Relaxed point defects in Mg3Al2N4 (C2/c)

Each is one defect in a periodic cell, named by the atoms that it adds and removes. Nearby atoms may have rearranged, and its site needn't be the most stable one. Unless it was free, the lattice is the bulk crystal's, which may come from another functional.

Li in place of one Mg atom (Al24LiMg35N48, charge +1), loosely relaxed in r2SCAN:
108
Lattice="-9.8804 0 -0.0086 -0.0454 0 10.8713 -4.9402 10.8441 -0.0043" pbc="T T T"
Mg -3.784 6.325 0.134
N -6.885 2.467 0.219
Li -8.987 2.868 0.221
Mg -8.666 9.905 0.179
N -6.158 5.893 0.327
N -11.337 6.573 0.335
N -6.258 10.226 0.347
N -1.221 2.446 0.388
N -11.005 9.643 0.363
Al -3.09 2.716 0.568
Al -8.015 6.291 0.556
Al -12.837 10.032 0.657
Mg -9.878 7.939 1.339
Mg -9.834 0.869 1.42
Mg -4.9 4.423 1.399
Al -6.983 2.619 2.139
Al -11.78 6.354 2.133
Al -6.755 9.965 2.136
N -3.588 2.969 2.342
N -3.786 6.063 2.346
N -8.485 6.575 2.338
N -8.662 9.67 2.337
N -13.456 10.219 2.368
Mg -6.11 6.316 2.542
N -8.799 2.419 2.588
Mg -11.03 2.727 2.591
Mg -10.898 9.948 2.591
Mg -3.765 0.902 2.901
Mg -8.843 4.518 2.869
Mg -3.877 8.154 2.864
N -6.39 4.223 2.954
N -6.114 8.401 3.046
N -1.434 0.666 3.1
N -6.149 1.16 3.099
N -11.096 4.818 3.057
N -11.294 7.907 3.073
Al -3.089 4.528 3.295
Al -8.003 8.137 3.274
Al -8.016 0.86 3.394
Mg -4.995 2.876 4.004
Mg -9.891 6.54 4.069
Mg -4.955 10.126 4.132
Al -6.855 4.499 4.781
Al -1.885 0.89 4.882
Al -11.795 8.135 4.855
N -8.724 4.813 5.047
N -8.508 0.622 5.145
N -3.772 1.167 5.088
N -3.576 4.283 5.054
N -8.481 7.893 5.058
N -13.671 8.421 5.117
Mg -11.016 4.542 5.248
Mg -6.018 0.9 5.308
Mg -6.074 8.119 5.264
Mg -8.858 2.698 5.473
Mg -3.858 6.333 5.603
Mg -8.775 9.926 5.602
N -6.352 2.967 5.718
N -6.139 6.024 5.745
N -1.211 2.45 5.766
N -11.316 6.574 5.788
N -11.083 9.653 5.806
N -6.35 10.179 5.804
Al -3.095 2.73 5.975
Al -8.014 6.325 5.995
Al -12.959 9.946 6.077
Mg -4.975 4.332 6.728
Mg -9.869 0.74 6.831
Mg -9.908 7.928 6.776
Al -6.87 2.732 7.464
Al -11.796 6.333 7.568
Al -6.837 9.936 7.561
N -8.73 2.439 7.736
N -3.547 2.962 7.761
N -3.805 6.055 7.819
N -8.511 6.563 7.774
N -8.71 9.651 7.791
Mg -11.053 2.721 7.942
N -13.424 10.235 7.905
Mg -6.073 6.288 8.016
Mg -10.982 9.942 7.964
Mg -3.81 0.897 8.261
Mg -8.884 4.509 8.267
Mg -3.838 8.135 8.312
N -6.087 1.195 8.402
N -1.412 0.656 8.519
N -6.4 4.226 8.493
N -11.12 4.796 8.503
N -11.321 7.893 8.508
N -6.14 8.396 8.509
Al -7.956 1.009 8.748
Al -3.116 4.51 8.731
Al -8.026 8.11 8.713
Mg -4.977 2.879 9.347
Mg -9.923 6.52 9.502
Mg -5.049 10.031 9.463
Al -7.036 4.368 10.226
Al -1.891 0.929 10.299
Al -11.797 8.159 10.285
N -3.795 1.16 10.49
N -3.705 4.227 10.491
N -8.821 4.839 10.481
N -8.464 7.885 10.51
N -13.661 8.543 10.527
Mg -5.862 0.756 10.596
N -8.036 1.118 10.676
Mg -10.961 4.503 10.699
Mg -6.126 8.101 10.724

Li in place of one Mg atom (Al48LiMg71N96, charge -1), relaxed in r2SCAN:
216
Lattice="-9.9031 7.2294 5.427 -9.9031 -7.2294 5.427 -0.0682 0 16.3069" pbc="T T T"
Al -1.847 -0.872 2.116
N -3.757 -1.182 2.354
Mg -3.808 0.904 2.887
N -1.443 0.653 3.101
Mg -4.968 2.905 4.071
Al -6.858 -2.753 4.863
Al -1.904 0.896 4.866
Al -6.853 4.525 4.861
N -8.73 -2.454 5.085
N -8.505 0.65 5.069
N -3.789 1.179 5.095
N -8.735 4.798 5.081
Mg -6.069 0.899 5.259
Mg -3.852 -0.908 5.598
Mg -8.795 2.708 5.6
Mg -8.899 -4.616 5.665
N -6.329 -4.28 5.799
N -6.148 -1.194 5.779
N -1.419 -0.66 5.799
N -6.374 2.957 5.79
Al -8.03 -0.91 6.005
Li -9.909 -6.625 6.788
Mg -4.959 -2.906 6.784
Mg -9.909 0.705 6.785
Al -6.846 -4.499 7.569
Al -11.787 -0.909 7.566
Al -1.905 -0.898 7.572
Al -6.848 2.714 7.569
N -8.713 -4.752 7.822
N -13.488 -4.28 7.771
N -13.669 -1.194 7.792
N -3.786 -1.183 7.793
N -8.512 -0.662 7.786
N -8.731 2.426 7.794
N -13.443 2.957 7.781
Mg -10.919 -4.615 7.906
Mg -6.076 -0.91 7.968
Mg -11.023 2.707 7.971
Mg -8.816 -2.707 8.313
Mg -13.749 0.899 8.311
Mg -3.865 0.902 8.315
Mg -8.813 4.514 8.322
N -6.349 -2.948 8.51
N -11.087 -2.454 8.486
N -11.312 0.65 8.502
N -1.434 0.657 8.515
N -6.155 1.174 8.5
N -6.368 4.259 8.515
N -11.082 4.798 8.49
Al -12.96 -2.753 8.708
Al -8.037 0.89 8.725
Al -12.964 4.524 8.709
Mg -9.917 -0.717 9.507
Mg -14.849 2.904 9.5
Mg -4.978 2.9 9.507
Mg -9.924 6.533 9.478
Al -6.854 -2.716 10.28
Al -11.799 0.889 10.28
Al -1.918 0.897 10.292
Al -6.863 4.504 10.288
N -13.461 -2.962 10.493
N -8.738 -2.431 10.508
N -18.374 0.654 10.469
N -8.518 0.654 10.506
N -13.677 1.177 10.501
N -3.802 1.18 10.511
N -13.445 4.275 10.493
N -8.744 4.781 10.522
Mg -11.037 -2.722 10.676
Mg -16.01 0.904 10.684
Mg -6.087 0.9 10.694
Mg -11.024 4.522 10.684
Mg -8.818 -4.52 11.015
Mg -13.775 -0.909 11.017
Mg -3.869 -0.904 11.047
Mg -8.821 2.703 11.038
N -11.112 -4.799 11.231
N -6.387 -4.274 11.221
N -16.06 -1.181 11.217
N -6.162 -1.183 11.225
N -11.321 -0.667 11.218
N -1.448 -0.658 11.235
N -11.102 2.426 11.213
N -6.385 2.949 11.229
Al -12.997 -4.511 11.443
Al -8.045 -0.9 11.448
Al -12.985 2.715 11.432
Al -17.971 -0.871 11.455
Mg -9.931 -6.514 12.216
Mg -14.879 -2.896 12.22
Mg -4.99 -2.906 12.224
Mg -9.93 0.706 12.224
Al -6.871 -4.514 12.998
Al -11.815 -0.902 12.994
Al -1.921 -0.899 13.02
Al -6.871 2.711 13.007
N -8.753 -4.797 13.223
N -13.477 -4.274 13.221
N -13.696 -1.187 13.218
N -3.808 -1.184 13.236
N -18.378 -0.695 13.246
N -8.532 -0.661 13.225
N -8.754 2.426 13.231
N -13.461 2.952 13.215
Mg -11.044 -4.52 13.407
Mg -16.038 -0.908 13.403
Mg -6.088 -0.903 13.417
Mg -11.048 2.706 13.408
Mg -8.828 -2.713 13.749
Mg -13.794 0.896 13.735
Mg -8.831 4.517 13.746
Mg -3.855 0.902 13.786
N -6.399 -2.958 13.94
N -11.121 -2.435 13.936
N -11.336 0.652 13.934
N -16.068 1.186 13.922
N -6.176 1.179 13.945
N -6.404 4.272 13.941
N -11.118 4.796 13.937
N -1.458 0.662 13.959
Al -17.98 0.904 14.111
Al -13.005 -2.718 14.157
Al -8.058 0.891 14.169
Al -13.002 4.51 14.156
Mg -9.942 -0.718 14.939
Mg -14.879 2.898 14.933
Mg -5.006 2.898 14.945
Mg -9.943 6.515 14.939
Al -6.88 -2.717 15.72
Al -11.828 0.891 15.709
Al -6.884 4.51 15.721
Al -1.905 0.905 15.768
N -13.486 -2.958 15.938
N -8.765 -2.435 15.942
N -18.427 0.662 15.919
N -8.55 0.652 15.944
N -13.709 1.179 15.933
N -13.481 4.272 15.937
N -8.768 4.796 15.94
N -3.818 1.186 15.955
Mg -11.057 -2.713 16.128
Mg -16.031 0.902 16.092
Mg -6.092 0.896 16.143
Mg -11.055 4.517 16.131
Mg -8.841 -4.519 16.47
Mg -13.797 -0.903 16.461
Mg -3.847 -0.908 16.475
Mg -8.837 2.706 16.47
N -16.077 -1.184 16.642
N -1.507 -0.695 16.632
N -11.131 2.426 16.647
N -11.132 -4.797 16.654
N -6.408 -4.274 16.656
N -6.189 -1.187 16.659
N -11.353 -0.661 16.653
N -6.424 2.952 16.662
Al -13.014 -4.514 16.879
Al -17.963 -0.899 16.858
Al -8.07 -0.902 16.884
Al -13.014 2.711 16.871
Mg -9.954 -6.514 17.662
Mg -14.895 -2.906 17.654
Mg -5.006 -2.896 17.657
Mg -9.955 0.706 17.653
Al -6.888 -4.51 18.435
Al -11.84 -0.9 18.43
Al -6.9 2.716 18.445
N -8.774 -4.799 18.646
N -18.437 -0.658 18.643
N -13.501 2.949 18.649
N -13.499 -4.274 18.657
N -13.723 -1.183 18.653
N -8.564 -0.667 18.66
N -8.783 2.427 18.664
Mg -16.016 -0.904 18.831
Mg -11.064 2.703 18.84
Mg -11.067 -4.521 18.863
Mg -6.11 -0.909 18.861
Mg -8.849 -2.722 19.201
Mg -13.799 0.9 19.183
Mg -8.862 4.522 19.194
N -6.424 -2.962 19.385
N -11.148 -2.431 19.369
N -11.368 0.654 19.372
N -16.084 1.18 19.366
N -6.208 1.177 19.377
N -6.44 4.275 19.384
N -11.141 4.781 19.356
Al -13.031 -2.716 19.598
Al -17.967 0.897 19.585
Al -8.086 0.888 19.598
Al -13.023 4.503 19.589
Mg -9.968 -0.717 20.371
Mg -14.907 2.9 20.37
Mg -9.961 6.533 20.4
Al -11.848 0.89 21.153
N -13.536 -2.948 21.368
N -18.451 0.657 21.363
N -13.731 1.173 21.378
N -13.517 4.259 21.363
Mg -11.07 -2.707 21.565
Mg -16.021 0.902 21.562
Mg -11.073 4.514 21.555
Mg -13.81 -0.909 21.91
N -11.173 -4.752 22.056
N -16.099 -1.183 22.085
N -11.374 -0.663 22.092
N -11.154 2.426 22.084
Al -13.039 -4.499 22.308
Al -17.98 -0.898 22.305
Al -13.037 2.714 22.308
Mg -14.926 -2.906 23.094
N -18.466 -0.66 24.078
Mg -16.033 -0.909 24.279
N -16.096 1.179 24.782
Al -17.982 0.896 25.011
